Relaxed crystal structures

Ag2WSe4 (I-42m), relaxed in vdW-DF-cx:
{"group": "I-42m", "cell": {"a": 5.927, "c": 10.316}, "sites": [["Ag", "4c", 0, 0.5, 0], ["W", "2a", 0, 0, 0], ["Se", "8i", 0.2203, 0.2203, 0.1468]]}

Cu2WSe4 (I-42m), relaxed in vdW-DF-cx:
{"group": "I-42m", "cell": {"a": 5.5, "c": 10.66}, "sites": [["Cu", "4c", 0, 0.5, 0], ["W", "2a", 0, 0, 0], ["Se", "8i", 0.2441, 0.2441, 0.1342]]}

ZnAl2Se4 (I-4), relaxed in vdW-DF-cx:
{"group": "I-4", "cell": {"a": 5.524, "c": 10.849}, "sites": [["Zn", "2a", 0, 0, 0], ["Al", "2b", 0, 0, 0.5], ["Al", "2c", 0, 0.5, 0.25], ["Se", "8g", 0.2684, 0.2399, 0.1345]]}

HgAl2Se4 (I-4), relaxed in vdW-DF-cx:
{"group": "I-4", "cell": {"a": 5.741, "c": 10.79}, "sites": [["Hg", "2a", 0, 0, 0], ["Al", "2b", 0, 0, 0.5], ["Al", "2c", 0, 0.5, 0.25], ["Se", "8g", 0.2794, 0.2598, 0.1411]]}

Tl2WSe4 (C222), relaxed in vdW-DF-cx:
{"group": "C222", "cell": {"a": 5.607, "b": 13.007, "c": 5.602}, "sites": [["Tl", "4k", 0.25, 0.25, 0.2403], ["W", "2a", 0, 0, 0], ["Se", "8l", 0.2419, 0.1018, 0.7585]]}

Tl2PtSe4 (I4/m), relaxed in vdW-DF-cx:
{"group": "I4/m", "cell": {"a": 6.149, "c": 10.596}, "sites": [["Pt", "2a", 0, 0, 0], ["Se", "8h", 0.3723, 0.1511, 0], ["Tl", "4e", 0, 0, 0.2806]]}

Tl2ZnSe4 (P1), relaxed in vdW-DF-cx:
{"group": "P1", "cell": {"a": 5.783, "b": 5.677, "c": 6.103, "alpha": 64.24, "beta": 85.36, "gamma": 88.28}, "sites": [["Zn", "1a", 0, 0, 0], ["Se", "1a", 0.3848, 0.1409, 0.0795], ["Se", "1a", 0.6295, 0.7558, 0.2374], ["Se", "1a", 0.1557, 0.7282, 0.7932], ["Se", "1a", 0.8179, 0.4252, 0.9156], ["Tl", "1a", 0.1621, 0.4338, 0.3866], ["Tl", "1a", 0.654, 1.0048, 0.5926]]}

Be2ThSe4 (C222), relaxed in rev-vdW-DF2:
{"group": "C222", "cell": {"a": 4.91, "b": 12.347, "c": 5.07}, "sites": [["Be", "4k", 0.25, 0.25, 0.7257], ["Th", "2a", 0, 0, 0], ["Se", "4g", 0, 0.3557, 0], ["Se", "4h", 0, 0.1356, 0.5]]}

Al2SnSe4 (C2), relaxed in vdW-DF-cx:
{"group": "C2", "cell": {"a": 13.351, "b": 4.708, "c": 5.989, "beta": 102.91}, "sites": [["Sn", "2a", 0, 0, 0], ["Al", "4c", 0.2504, 0.8667, 0.7345], ["Se", "4c", 0.1312, 0.1341, 0.4528], ["Se", "4c", 0.1386, 0.5795, 0.9232]]}
